Relaxed structures from a DFT study of interstitial H inside the layer in free-standing monolayer 2H-MoTe2

They can include metastable forms and reference structures, such as a clean host or a free molecule. Learned potentials proposed many of the starting structures, and made any amorphous part.

A slab (HMo36Te72, charge +2, net moment 1 μB), relaxed in r2SCAN+rVV10:
109
Lattice="21.2375 0 0 -10.6187 18.3922 0 0 0 20" pbc="T T F"
Te 0.001 2.017 8.205
Te 3.546 2.048 8.199
Te 7.085 2.047 8.201
Te 10.62 2.042 8.2
Te 14.154 2.046 8.202
Te 17.693 2.048 8.2
Te -1.77 5.1 8.204
Te 1.77 5.1 8.205
Te 5.313 5.108 8.199
Te 8.848 5.109 8.2
Te 12.39 5.11 8.2
Te 15.927 5.108 8.199
Te -3.539 8.174 8.204
Te 0.001 8.17 8.201
Te 3.54 8.174 8.205
Te 7.081 8.173 8.199
Te 10.62 8.168 8.201
Te 14.157 8.173 8.2
Te -5.316 11.243 8.205
Te -1.773 11.241 8.201
Te 1.774 11.241 8.201
Te 5.318 11.243 8.204
Te 8.848 11.232 8.202
Te 12.39 11.233 8.199
Te -7.101 14.317 8.206
Te -3.546 14.31 8.204
Te 0.001 14.305 8.205
Te 3.548 14.309 8.206
Te 7.103 14.319 8.205
Te 10.62 14.269 8.169
Te -8.817 17.388 8.169
Te -5.301 17.373 8.2
Te -1.768 17.372 8.199
Te 1.77 17.373 8.199
Te 5.303 17.372 8.199
Te 8.818 17.388 8.171
Mo 3.546 0.003 9.999
Mo 7.082 0.003 9.999
Mo 14.159 0.001 9.999
Mo 17.691 0.003 10
Mo 1.768 3.046 9.999
Mo 19.471 3.047 9.999
Mo 5.312 3.064 9.999
Mo 8.855 3.067 9.999
Mo 12.384 3.068 9.999
Mo 15.925 3.065 9.999
Mo -0.001 6.123 9.999
Mo 3.546 6.125 9.999
Mo 7.078 6.132 9.999
Mo 10.619 6.125 9.999
Mo 14.161 6.13 9.999
Mo 17.694 6.125 9.999
Mo -1.765 9.197 9.999
Mo 1.767 9.198 9.999
Mo 5.317 9.195 10
Mo 8.852 9.191 10
Mo 12.386 9.196 9.999
Mo 15.922 9.194 9.999
Mo -3.545 12.266 9.999
Mo 0 12.257 9.999
Mo 3.548 12.263 10
Mo 7.092 12.273 10
Mo 10.622 12.256 10
Mo 14.144 12.27 9.999
Mo -5.324 15.333 9.999
Mo -1.771 15.333 9.999
Mo 1.772 15.334 9.999
Mo 5.328 15.335 10
Mo 8.891 15.348 10.001
Mo 12.349 15.35 10
H 10.617 16.348 10.001
Mo 10.619 18.346 10
Mo 0 18.39 9.999
Te 0.001 2.017 11.795
Te 3.546 2.048 11.8
Te 7.085 2.047 11.797
Te 10.62 2.042 11.798
Te 14.154 2.046 11.797
Te 17.693 2.049 11.799
Te -1.77 5.1 11.794
Te 1.77 5.1 11.793
Te 5.313 5.108 11.799
Te 8.848 5.109 11.798
Te 12.39 5.11 11.798
Te 15.927 5.108 11.799
Te -3.539 8.174 11.794
Te 0.001 8.17 11.797
Te 3.54 8.174 11.794
Te 7.081 8.172 11.8
Te 10.62 8.168 11.798
Te 14.157 8.172 11.798
Te -5.316 11.243 11.794
Te -1.773 11.241 11.797
Te 1.773 11.241 11.798
Te 5.318 11.243 11.796
Te 8.848 11.232 11.798
Te 12.391 11.233 11.8
Te -7.101 14.317 11.793
Te -3.546 14.31 11.795
Te 0.001 14.305 11.794
Te 3.547 14.309 11.793
Te 7.102 14.318 11.795
Te 10.62 14.269 11.831
Te -8.817 17.388 11.83
Te -5.301 17.373 11.799
Te -1.768 17.372 11.799
Te 1.77 17.373 11.799
Te 5.303 17.373 11.801
Te 8.818 17.388 11.829

A slab (HMo36Te72, charge +1), relaxed in r2SCAN+rVV10:
109
Lattice="21.2375 0 0 -10.6187 18.3922 0 0 0 20" pbc="T T F"
Te 0.001 2.023 8.214
Te 3.548 2.048 8.211
Te 7.084 2.046 8.21
Te 10.62 2.046 8.211
Te 14.155 2.049 8.21
Te 17.692 2.052 8.207
Te -1.77 5.102 8.215
Te 1.769 5.101 8.212
Te 5.312 5.108 8.21
Te 8.85 5.108 8.212
Te 12.388 5.11 8.212
Te 15.925 5.112 8.213
Te -3.542 8.173 8.216
Te -0.001 8.171 8.212
Te 3.541 8.172 8.211
Te 7.08 8.171 8.206
Te 10.62 8.169 8.207
Te 14.159 8.172 8.214
Te -5.312 11.243 8.214
Te -1.772 11.24 8.214
Te 1.771 11.24 8.208
Te 5.316 11.244 8.204
Te 8.852 11.231 8.204
Te 12.393 11.23 8.207
Te -7.094 14.316 8.216
Te -3.544 14.308 8.213
Te 0 14.308 8.211
Te 3.547 14.31 8.206
Te 7.103 14.319 8.207
Te 10.626 14.27 8.167
Te -8.813 17.39 8.173
Te -5.299 17.375 8.209
Te -1.767 17.373 8.211
Te 1.768 17.374 8.207
Te 5.303 17.378 8.202
Te 8.823 17.39 8.174
Mo 3.545 0 10.007
Mo 7.083 0.005 10.008
Mo 10.621 0.003 10.006
Mo 14.158 0.003 10.003
Mo 17.695 0.003 10.001
Mo 19.467 3.049 10.007
Mo 1.771 3.05 10.007
Mo 5.316 3.065 10.008
Mo 8.851 3.066 10.008
Mo 12.388 3.067 10.008
Mo 15.926 3.067 10.008
Mo 0.001 6.124 10.008
Mo 3.541 6.123 10.006
Mo 7.079 6.131 10.006
Mo 10.619 6.132 10.008
Mo 14.156 6.13 10.01
Mo 17.696 6.126 10.01
Mo -1.77 9.194 10.009
Mo 1.771 9.196 10.004
Mo 5.316 9.201 10.002
Mo 8.852 9.192 10.003
Mo 12.384 9.193 10.007
Mo 15.924 9.199 10.01
Mo -3.544 12.265 10.009
Mo 0.002 12.264 10.005
Mo 3.547 12.265 9.999
Mo 7.093 12.27 9.997
Mo 10.623 12.262 10.001
Mo 14.147 12.266 10.007
Mo -5.318 15.338 10.007
Mo -1.772 15.331 10.007
Mo 1.776 15.333 10.002
Mo 5.326 15.338 9.998
Mo 8.895 15.347 9.997
Mo 12.351 15.351 10.002
H 10.619 16.348 9.998
Mo 10.624 18.348 10.002
Te 0.001 2.019 11.797
Te 3.547 2.048 11.804
Te 7.084 2.046 11.806
Te 10.62 2.045 11.804
Te 14.156 2.045 11.803
Te 17.692 2.046 11.804
Te -1.768 5.1 11.802
Te 1.77 5.101 11.802
Te 5.312 5.11 11.803
Te 8.849 5.11 11.803
Te 12.386 5.109 11.805
Te 15.925 5.109 11.806
Te -3.541 8.174 11.804
Te 0.003 8.172 11.802
Te 3.544 8.175 11.796
Te 7.08 8.175 11.8
Te 10.617 8.172 11.805
Te 14.156 8.174 11.805
Te -5.314 11.245 11.804
Te -1.769 11.242 11.802
Te 1.776 11.242 11.798
Te 5.317 11.247 11.794
Te 8.849 11.235 11.795
Te 12.389 11.233 11.803
Te -7.098 14.318 11.795
Te -3.544 14.309 11.803
Te 0.004 14.308 11.799
Te 3.551 14.309 11.792
Te 7.103 14.318 11.786
Te 10.622 14.271 11.832
Te -8.817 17.387 11.833
Te -5.3 17.374 11.806
Te -1.765 17.373 11.803
Te 1.771 17.372 11.801
Te 5.304 17.373 11.799
Te 8.822 17.385 11.826

A slab (HMo36Te72, net moment 1 μB), relaxed in r2SCAN+rVV10:
109
Lattice="21.2375 0 0 -10.6187 18.3922 0 0 0 20" pbc="T T F"
Te -6.982 14.25 8.124
Te 8.742 17.432 8.132
Te -0.023 2.025 8.199
Te 3.524 2.021 8.2
Te 7.063 2.037 8.213
Te 10.6 2.051 8.208
Te 14.131 2.06 8.202
Te 17.664 2.074 8.21
Te -1.772 5.105 8.202
Te 1.767 5.089 8.215
Te 5.305 5.103 8.207
Te 8.838 5.116 8.205
Te 12.373 5.122 8.208
Te 15.914 5.125 8.207
Te -3.525 8.166 8.205
Te 0.014 8.165 8.208
Te 3.549 8.17 8.207
Te 7.083 8.183 8.208
Te 10.617 8.193 8.213
Te 14.159 8.181 8.2
Te -5.279 11.218 8.21
Te -1.745 11.227 8.2
Te 1.786 11.235 8.209
Te 5.326 11.254 8.217
Te 8.861 11.265 8.201
Te 12.408 11.255 8.211
Te -3.504 14.291 8.211
Te 0.016 14.299 8.207
Te 3.543 14.31 8.204
Te 7.085 14.335 8.201
Te 10.645 14.346 8.245
Te -8.87 17.328 8.246
Te -5.312 17.347 8.211
Te -1.774 17.368 8.201
Te 1.75 17.375 8.208
Te 5.266 17.385 8.211
Mo 10.6 0.005 10.002
Mo 14.126 0.021 10.002
Mo 17.656 0.025 10.001
Mo 1.752 3.029 10.001
Mo 5.285 3.058 10.001
Mo 8.833 3.074 10.002
Mo 12.37 3.077 10.002
Mo 15.894 3.084 10.001
Mo 19.456 3.067 10.001
Mo -3.537 6.126 10
Mo -0.005 6.12 10.001
Mo 3.541 6.124 10.002
Mo 7.074 6.134 10.002
Mo 10.604 6.141 10.002
Mo 14.146 6.146 10.001
Mo -5.298 9.175 10
Mo -1.754 9.189 10.001
Mo 1.783 9.189 10.002
Mo 5.316 9.2 10.003
Mo 8.844 9.221 10.002
Mo 12.402 9.208 10.001
Mo -3.504 12.242 10
Mo -7.036 12.271 10
Mo 0.015 12.253 10.002
Mo 3.547 12.272 10.003
Mo 7.103 12.296 10.003
Mo 10.629 12.26 10.001
Mo -8.63 15.2 10.001
Mo -5.295 15.286 10
Mo -1.745 15.329 10.001
Mo 1.777 15.328 10.003
Mo 5.303 15.337 10.003
Mo 8.802 15.447 10.002
H 10.346 16.508 9.999
Mo -7.073 18.386 10
Mo -3.542 18.376 10.001
Mo 10.491 18.376 10.001
Te -0.023 2.025 11.803
Te 3.524 2.02 11.801
Te 7.062 2.036 11.789
Te 10.6 2.051 11.795
Te 14.132 2.061 11.801
Te 17.665 2.075 11.792
Te -1.772 5.105 11.799
Te 1.766 5.088 11.788
Te 5.305 5.102 11.796
Te 8.838 5.116 11.799
Te 12.374 5.123 11.794
Te 15.914 5.125 11.794
Te -3.526 8.166 11.796
Te 0.012 8.164 11.795
Te 3.549 8.169 11.798
Te 7.083 8.182 11.797
Te 10.618 8.193 11.789
Te 14.159 8.181 11.8
Te -5.279 11.217 11.79
Te -1.746 11.226 11.802
Te 1.785 11.235 11.796
Te 5.326 11.254 11.789
Te 8.863 11.265 11.802
Te 12.409 11.255 11.789
Te -3.505 14.291 11.79
Te 0.015 14.299 11.797
Te 3.542 14.311 11.802
Te 7.086 14.336 11.803
Te 10.646 14.346 11.757
Te -8.87 17.328 11.756
Te -5.313 17.346 11.789
Te -1.775 17.368 11.801
Te 1.75 17.376 11.796
Te 5.267 17.386 11.793
Te -6.981 14.249 11.876
Te 8.743 17.432 11.87

A slab (HMo36Te72, net moment 1 μB), relaxed in r2SCAN+rVV10:
109
Lattice="21.2375 0 0 -10.6187 18.3922 0 0 0 20" pbc="T T F"
Te 17.684 2.106 8.139
Te 7.089 2.048 8.205
Te 10.631 2.043 8.211
Te 14.168 2.044 8.201
Te 0.035 2.08 8.173
Te 3.552 2.052 8.203
Te -1.764 5.109 8.207
Te 1.781 5.123 8.205
Te 5.32 5.116 8.206
Te 8.856 5.113 8.204
Te 12.391 5.113 8.202
Te 15.923 5.121 8.211
Te -3.54 8.176 8.204
Te -0.005 8.175 8.204
Te 3.542 8.18 8.204
Te 7.083 8.182 8.206
Te 10.622 8.177 8.205
Te 14.158 8.18 8.201
Te -5.309 11.241 8.206
Te -1.775 11.24 8.203
Te 1.758 11.231 8.205
Te 5.301 11.244 8.209
Te 8.85 11.244 8.206
Te 12.393 11.24 8.206
Te -7.076 14.31 8.204
Te -3.542 14.308 8.204
Te -0.006 14.306 8.211
Te 3.505 14.281 8.17
Te 7.081 14.307 8.22
Te 10.639 14.295 8.19
Te 8.857 17.342 8.18
Te -8.869 17.385 8.217
Te -5.312 17.377 8.209
Te -1.764 17.374 8.206
Te 1.791 17.367 8.207
Te 5.372 17.366 8.262
Mo 3.534 0.017 9.999
Mo 7.084 0.007 10
Mo 14.166 0.018 9.999
Mo 21.21 0.04 10
Mo 17.79 0.139 10
H 19.514 1.075 10.001
Mo 1.783 3.079 9.999
Mo 5.317 3.071 10
Mo 8.857 3.071 10
Mo 12.407 3.074 10
Mo 15.944 3.067 10
Mo 19.459 3.057 10
Mo -3.535 6.133 10
Mo 0.004 6.131 9.999
Mo 3.549 6.139 10
Mo 7.088 6.136 10
Mo 10.624 6.132 10
Mo 14.151 6.142 10
Mo -5.31 9.194 10
Mo -1.774 9.197 10
Mo 1.765 9.188 10
Mo 5.308 9.199 10
Mo 8.855 9.2 10
Mo 12.393 9.197 10
Mo -7.076 12.266 10
Mo -3.54 12.264 10
Mo -0.009 12.255 10
Mo 3.516 12.262 9.999
Mo 7.078 12.252 9.999
Mo 10.627 12.268 10
Mo 5.239 15.241 9.999
Mo -5.31 15.33 10
Mo -1.778 15.331 10
Mo 1.777 15.318 9.999
Mo 8.899 15.311 9.999
Mo 12.387 15.32 9.999
Mo 0.013 18.386 10
Te 5.371 17.365 11.737
Te 7.089 2.048 11.794
Te 10.631 2.043 11.788
Te 14.168 2.044 11.798
Te 0.036 2.08 11.826
Te 3.552 2.052 11.796
Te -1.764 5.11 11.792
Te 1.781 5.123 11.794
Te 5.32 5.116 11.793
Te 8.856 5.113 11.795
Te 12.391 5.113 11.797
Te 15.923 5.121 11.788
Te -3.54 8.176 11.796
Te -0.004 8.175 11.795
Te 3.542 8.18 11.795
Te 7.083 8.182 11.793
Te 10.622 8.177 11.794
Te 14.158 8.181 11.798
Te -5.309 11.241 11.793
Te -1.775 11.24 11.796
Te 1.758 11.231 11.794
Te 5.301 11.244 11.79
Te 8.85 11.244 11.793
Te 12.393 11.24 11.793
Te -7.076 14.31 11.795
Te -3.542 14.308 11.795
Te -0.005 14.306 11.788
Te 3.505 14.281 11.829
Te 7.08 14.307 11.779
Te 10.639 14.295 11.808
Te 8.857 17.341 11.82
Te -8.869 17.384 11.782
Te -5.312 17.378 11.79
Te -1.764 17.374 11.794
Te 1.791 17.367 11.792
Te 17.684 2.106 11.861

A slab (HMo36Te72, net moment 1 μB), relaxed in r2SCAN+rVV10:
109
Lattice="21.2375 0 0 -10.6187 18.3922 0 0 0 20" pbc="T T F"
Te -0.002 2.019 8.223
Te 7.086 2.048 8.205
Te 10.622 2.045 8.205
Te 14.159 2.045 8.208
Te 17.696 2.049 8.208
Te 3.548 2.051 8.203
Te -1.768 5.115 8.202
Te 1.769 5.104 8.209
Te 5.313 5.111 8.207
Te 8.853 5.11 8.205
Te 12.391 5.109 8.206
Te 15.93 5.113 8.206
Te -3.54 8.178 8.208
Te 0.001 8.175 8.207
Te 3.54 8.175 8.208
Te 7.08 8.173 8.208
Te 10.621 8.17 8.205
Te 14.161 8.173 8.205
Te -5.31 11.244 8.204
Te -1.771 11.241 8.207
Te 1.769 11.24 8.207
Te 5.313 11.244 8.208
Te 8.847 11.231 8.201
Te 12.39 11.233 8.212
Te -7.095 14.316 8.216
Te -3.543 14.306 8.207
Te -0.004 14.306 8.207
Te 3.536 14.303 8.204
Te 7.096 14.32 8.223
Te 10.626 14.267 8.168
Te -8.809 17.386 8.164
Te -5.299 17.376 8.21
Te -1.766 17.372 8.205
Te 1.768 17.369 8.208
Te 5.301 17.371 8.203
Te 8.823 17.385 8.178
Mo 3.541 0.007 10.001
Mo 7.088 0.007 10
Mo 10.618 0.003 10
Mo 14.158 -0.001 10
Mo 17.686 0 10
Mo -1.779 3.078 10
Mo 1.781 3.055 10
Mo 5.315 3.066 10
Mo 8.854 3.068 10
Mo 12.388 3.067 10
Mo 15.929 3.071 10
Mo -3.536 6.133 10
Mo -0.001 6.13 10
Mo 3.542 6.128 10
Mo 7.084 6.129 10
Mo 10.621 6.13 10
Mo 14.16 6.132 10
Mo -5.313 9.202 10
Mo -1.769 9.198 10
Mo 1.769 9.197 10
Mo 5.311 9.198 10
Mo 8.854 9.196 10
Mo 12.39 9.187 10
Mo -7.078 12.265 10
Mo -3.543 12.263 10
Mo -0.001 12.262 10
Mo 3.54 12.263 10
Mo 7.093 12.255 10
Mo 10.609 12.258 10
Mo -5.313 15.332 10
Mo -1.774 15.33 10
Mo 1.767 15.324 10
Mo 5.293 15.337 10
Mo 8.904 15.334 10
Mo 12.353 15.355 10
H 10.628 16.351 9.999
Mo 10.646 18.337 10
Te -0.003 2.019 11.777
Te 7.086 2.048 11.795
Te 10.622 2.045 11.795
Te 14.159 2.045 11.792
Te 17.696 2.049 11.791
Te 3.548 2.051 11.797
Te -1.768 5.114 11.798
Te 1.769 5.104 11.792
Te 5.313 5.111 11.794
Te 8.853 5.11 11.796
Te 12.391 5.109 11.794
Te 15.93 5.113 11.794
Te -3.54 8.178 11.792
Te 0 8.175 11.794
Te 3.54 8.174 11.793
Te 7.08 8.173 11.792
Te 10.621 8.17 11.795
Te 14.161 8.173 11.795
Te -5.31 11.244 11.796
Te -1.771 11.241 11.794
Te 1.77 11.24 11.793
Te 5.313 11.244 11.793
Te 8.846 11.231 11.799
Te 12.39 11.233 11.788
Te -7.096 14.316 11.784
Te -3.543 14.306 11.794
Te -0.004 14.306 11.794
Te 3.536 14.303 11.797
Te 7.097 14.32 11.777
Te 10.626 14.267 11.832
Te -8.809 17.386 11.836
Te -5.299 17.376 11.791
Te -1.766 17.372 11.795
Te 1.768 17.37 11.792
Te 5.301 17.371 11.797
Te 8.823 17.385 11.822

A slab (HMo36Te72, net moment 1 μB), relaxed in HSE06:
109
Lattice="21.0747 0 0 -10.5374 18.2512 0 0 0 20" pbc="T T F"
Te -6.92 14.135 8.124
Te 8.675 17.299 8.143
Te -0.026 2.012 8.202
Te 3.496 2.006 8.204
Te 7.007 2.02 8.22
Te 10.517 2.036 8.214
Te 14.021 2.045 8.207
Te 17.527 2.061 8.216
Te 1.751 5.048 8.223
Te -1.76 5.067 8.207
Te 5.263 5.064 8.212
Te 8.769 5.077 8.209
Te 12.276 5.084 8.214
Te 15.79 5.087 8.213
Te -3.499 8.102 8.212
Te 0.012 8.102 8.213
Te 3.521 8.107 8.21
Te 7.027 8.12 8.212
Te 10.534 8.132 8.22
Te 14.05 8.118 8.205
Te -5.237 11.129 8.218
Te -1.732 11.139 8.205
Te 1.771 11.148 8.212
Te 5.286 11.169 8.223
Te 8.792 11.179 8.204
Te 12.313 11.17 8.22
Te -3.475 14.18 8.218
Te 0.015 14.188 8.211
Te 3.513 14.2 8.206
Te 7.026 14.226 8.201
Te -5.273 17.212 8.22
Te -1.761 17.234 8.205
Te 1.734 17.243 8.212
Te 5.223 17.252 8.217
Te 10.563 14.239 8.26
Te -8.806 17.193 8.259
Mo 10.517 0.004 9.999
Mo 14.015 0.021 9.999
Mo 17.517 0.027 10
Mo 1.737 3.001 10
Mo 5.241 3.035 9.999
Mo 19.307 3.047 9.999
Mo 8.764 3.052 9.999
Mo 12.274 3.053 9.999
Mo 15.77 3.062 9.999
Mo -3.51 6.078 9.999
Mo -0.007 6.073 9.999
Mo 3.513 6.078 9.999
Mo 7.019 6.087 9.999
Mo 10.52 6.094 9.999
Mo 14.036 6.1 9.999
Mo -1.74 9.119 9.999
Mo 1.769 9.118 9.999
Mo 5.274 9.128 9.999
Mo 12.309 9.137 10
Mo 15.816 9.101 10
Mo 8.772 9.153 9.999
Mo -3.475 12.146 10
Mo -6.979 12.176 10
Mo 0.014 12.157 9.999
Mo 3.517 12.18 9.999
Mo 7.051 12.206 9.999
Mo 10.543 12.161 10
Mo -8.547 15.075 10
Mo -5.252 15.165 10
Mo -1.73 15.212 9.999
Mo 1.763 15.211 9.999
Mo 5.258 15.216 9.999
Mo 8.719 15.328 10
H 10.267 16.377 9.997
Mo -7.018 18.249 10
Mo -3.514 18.233 9.999
Mo 10.404 18.244 10
Te 10.563 14.238 11.74
Te -8.806 17.193 11.741
Te -0.026 2.012 11.797
Te 3.496 2.006 11.794
Te 7.007 2.021 11.779
Te 10.517 2.036 11.785
Te 14.021 2.045 11.792
Te 17.527 2.061 11.783
Te 1.751 5.048 11.776
Te -1.76 5.067 11.792
Te 5.263 5.064 11.786
Te 8.769 5.077 11.79
Te 12.276 5.084 11.785
Te 15.79 5.087 11.786
Te -3.499 8.102 11.787
Te 0.012 8.102 11.786
Te 3.521 8.107 11.788
Te 7.027 8.12 11.787
Te 10.534 8.131 11.779
Te 14.049 8.118 11.794
Te -5.237 11.129 11.781
Te -1.731 11.139 11.794
Te 1.771 11.148 11.786
Te 5.285 11.169 11.775
Te 8.792 11.179 11.796
Te 12.313 11.17 11.78
Te -3.475 14.18 11.782
Te 0.016 14.188 11.787
Te 3.512 14.2 11.792
Te 7.025 14.226 11.798
Te -5.273 17.212 11.779
Te -1.761 17.234 11.793
Te 1.734 17.243 11.786
Te 5.223 17.252 11.782
Te -6.92 14.135 11.876
Te 8.675 17.3 11.858

A slab (HMo36Te72, net moment 1 μB), relaxed in HSE06:
109
Lattice="21.0747 0 0 -10.5374 18.2512 0 0 0 20" pbc="T T F"
Te 17.556 2.112 8.137
Te 3.523 2.034 8.209
Te 7.036 2.031 8.206
Te 10.555 2.024 8.216
Te 14.067 2.026 8.208
Te 0.031 2.063 8.184
Te -1.748 5.08 8.209
Te 1.767 5.083 8.206
Te 5.279 5.074 8.208
Te 8.79 5.07 8.206
Te 12.299 5.072 8.203
Te 15.802 5.088 8.215
Te -3.513 8.116 8.206
Te -0.005 8.112 8.208
Te 3.514 8.113 8.205
Te 7.03 8.116 8.209
Te 10.543 8.111 8.207
Te 14.051 8.119 8.203
Te 1.741 11.139 8.206
Te -5.269 11.156 8.209
Te -1.764 11.153 8.205
Te 5.257 11.153 8.213
Te 8.786 11.154 8.208
Te 12.299 11.151 8.207
Te -7.024 14.203 8.21
Te -3.516 14.198 8.205
Te -0.007 14.194 8.217
Te 3.468 14.159 8.161
Te 7.027 14.186 8.224
Te 10.565 14.179 8.182
Te -5.27 17.244 8.212
Te -1.75 17.239 8.207
Te 1.779 17.23 8.209
Te 8.78 17.212 8.209
Te -8.799 17.251 8.215
Te 5.333 17.222 8.277
Mo -0.012 0.034 10.001
Mo 3.504 0.01 9.996
Mo 7.031 0.007 9.995
Mo 14.051 0.015 9.998
Mo 17.636 0.182 10.001
H 19.368 1.096 10.014
Mo 5.28 3.044 9.995
Mo 8.79 3.044 9.994
Mo -1.76 3.053 10.001
Mo 1.768 3.058 9.996
Mo 12.317 3.052 9.995
Mo 15.828 3.053 9.997
Mo -3.505 6.091 9.997
Mo 0.006 6.084 9.997
Mo 3.52 6.088 9.995
Mo 7.035 6.086 9.994
Mo 10.546 6.081 9.994
Mo 14.042 6.098 9.995
Mo -5.269 9.125 9.995
Mo -1.762 9.127 9.996
Mo 1.752 9.114 9.995
Mo 5.265 9.121 9.994
Mo 8.791 9.125 9.994
Mo 12.3 9.125 9.994
Mo 7.025 12.146 9.994
Mo -7.025 12.17 9.995
Mo -3.514 12.17 9.995
Mo -0.011 12.155 9.995
Mo 3.48 12.162 9.995
Mo 10.551 12.172 9.994
Mo 5.176 15.093 9.997
Mo -5.267 15.213 9.995
Mo -1.768 15.214 9.995
Mo 1.766 15.198 9.996
Mo 8.847 15.16 9.995
Mo 12.286 15.212 9.996
Mo 0.014 18.238 9.995
Te 5.329 17.22 11.721
Te 3.525 2.035 11.782
Te 7.037 2.031 11.783
Te 10.554 2.024 11.773
Te 14.065 2.027 11.786
Te 0.034 2.064 11.814
Te -1.748 5.084 11.789
Te 1.769 5.084 11.786
Te 5.28 5.074 11.781
Te 8.79 5.07 11.782
Te 12.298 5.073 11.786
Te 15.8 5.089 11.778
Te -3.514 8.118 11.786
Te -0.004 8.114 11.784
Te 3.515 8.113 11.785
Te 7.03 8.116 11.779
Te 10.543 8.111 11.781
Te 14.05 8.12 11.787
Te 1.741 11.139 11.785
Te -5.27 11.157 11.781
Te -1.764 11.154 11.786
Te 5.258 11.152 11.776
Te 8.786 11.153 11.78
Te 12.298 11.151 11.782
Te -7.024 14.202 11.78
Te -3.516 14.198 11.785
Te -0.007 14.194 11.774
Te 3.467 14.158 11.831
Te 7.027 14.184 11.767
Te 10.565 14.177 11.808
Te -8.795 17.249 11.781
Te -5.269 17.244 11.779
Te -1.75 17.239 11.783
Te 1.777 17.229 11.784
Te 8.781 17.207 11.789
Te 17.553 2.115 11.863

A slab (HMo36Te72, charge -1, net moment 2 μB), relaxed in r2SCAN+rVV10:
109
Lattice="21.2375 0 0 -10.6187 18.3922 0 0 0 20" pbc="T T F"
Te 0.002 2.091 8.145
Te -6.999 14.266 8.133
Te 7.002 14.265 8.131
Te 3.537 2.048 8.21
Te 7.077 2.042 8.213
Te 10.62 2.048 8.209
Te 14.162 2.043 8.213
Te 17.703 2.049 8.21
Te -1.77 5.114 8.212
Te 1.774 5.114 8.211
Te 5.313 5.114 8.205
Te 8.851 5.115 8.208
Te 12.389 5.116 8.208
Te 15.927 5.114 8.206
Te -3.533 8.172 8.203
Te 0.002 8.174 8.203
Te 3.536 8.172 8.203
Te 7.081 8.18 8.205
Te 10.62 8.193 8.214
Te 14.16 8.18 8.206
Te -5.293 11.227 8.213
Te -1.76 11.23 8.203
Te 1.764 11.23 8.202
Te 5.296 11.227 8.212
Te 8.845 11.263 8.211
Te 12.396 11.263 8.211
Te -3.514 14.296 8.21
Te 0.002 14.296 8.202
Te 3.517 14.296 8.21
Te -8.829 17.368 8.233
Te -5.297 17.357 8.212
Te -1.762 17.368 8.205
Te 1.765 17.369 8.205
Te 5.299 17.357 8.211
Te 8.832 17.367 8.235
Te 10.62 14.369 8.264
Mo 3.576 0.014 10.001
Mo 10.62 0.001 10.001
Mo 17.664 0.015 10
Mo 0.002 0.144 10
Mo -1.748 3.067 10
Mo 1.75 3.068 10
Mo 5.307 3.077 10.001
Mo 8.85 3.07 10.001
Mo 12.389 3.071 10.001
Mo 15.933 3.077 10.001
Mo -3.543 6.137 10.001
Mo 0.002 6.14 10
Mo 3.546 6.137 10
Mo 7.082 6.137 10
Mo 10.62 6.139 10.001
Mo 14.158 6.137 10.001
Mo -5.299 9.183 10.001
Mo -1.764 9.192 10.001
Mo 1.767 9.193 10
Mo 5.302 9.183 10
Mo 8.839 9.212 10
Mo 12.402 9.212 10.001
Mo 3.521 12.25 10
Mo -7.049 12.278 10.001
Mo -3.517 12.25 10.001
Mo 0.002 12.253 10.001
Mo 7.052 12.278 10
Mo 10.621 12.257 10
Mo -8.644 15.238 10.001
Mo 8.646 15.236 10
Mo -5.295 15.294 10.001
Mo -1.751 15.325 10.001
Mo 1.754 15.325 10.001
Mo 5.299 15.294 10
H 10.621 16.849 9.999
Mo -3.527 18.383 10.001
Mo 3.53 18.383 10.001
Te 10.62 14.369 11.736
Te 3.537 2.048 11.791
Te 7.077 2.042 11.789
Te 10.62 2.048 11.793
Te 14.163 2.042 11.788
Te 17.703 2.048 11.791
Te -1.77 5.114 11.789
Te 1.774 5.114 11.79
Te 5.313 5.114 11.796
Te 8.851 5.116 11.793
Te 12.388 5.116 11.793
Te 15.927 5.114 11.796
Te -3.532 8.172 11.799
Te 0.002 8.174 11.798
Te 3.536 8.172 11.798
Te 7.081 8.18 11.795
Te 10.62 8.193 11.787
Te 14.16 8.18 11.796
Te -5.293 11.227 11.789
Te -1.76 11.23 11.799
Te 1.764 11.23 11.799
Te 5.296 11.227 11.789
Te 8.845 11.263 11.789
Te 12.395 11.263 11.79
Te -3.514 14.296 11.792
Te 0.002 14.296 11.799
Te 3.518 14.296 11.791
Te -8.829 17.368 11.767
Te -5.297 17.357 11.79
Te -1.762 17.368 11.797
Te 1.765 17.369 11.797
Te 5.3 17.357 11.789
Te 8.832 17.367 11.766
Te 0.001 2.091 11.856
Te -6.999 14.266 11.869
Te 7.002 14.265 11.869
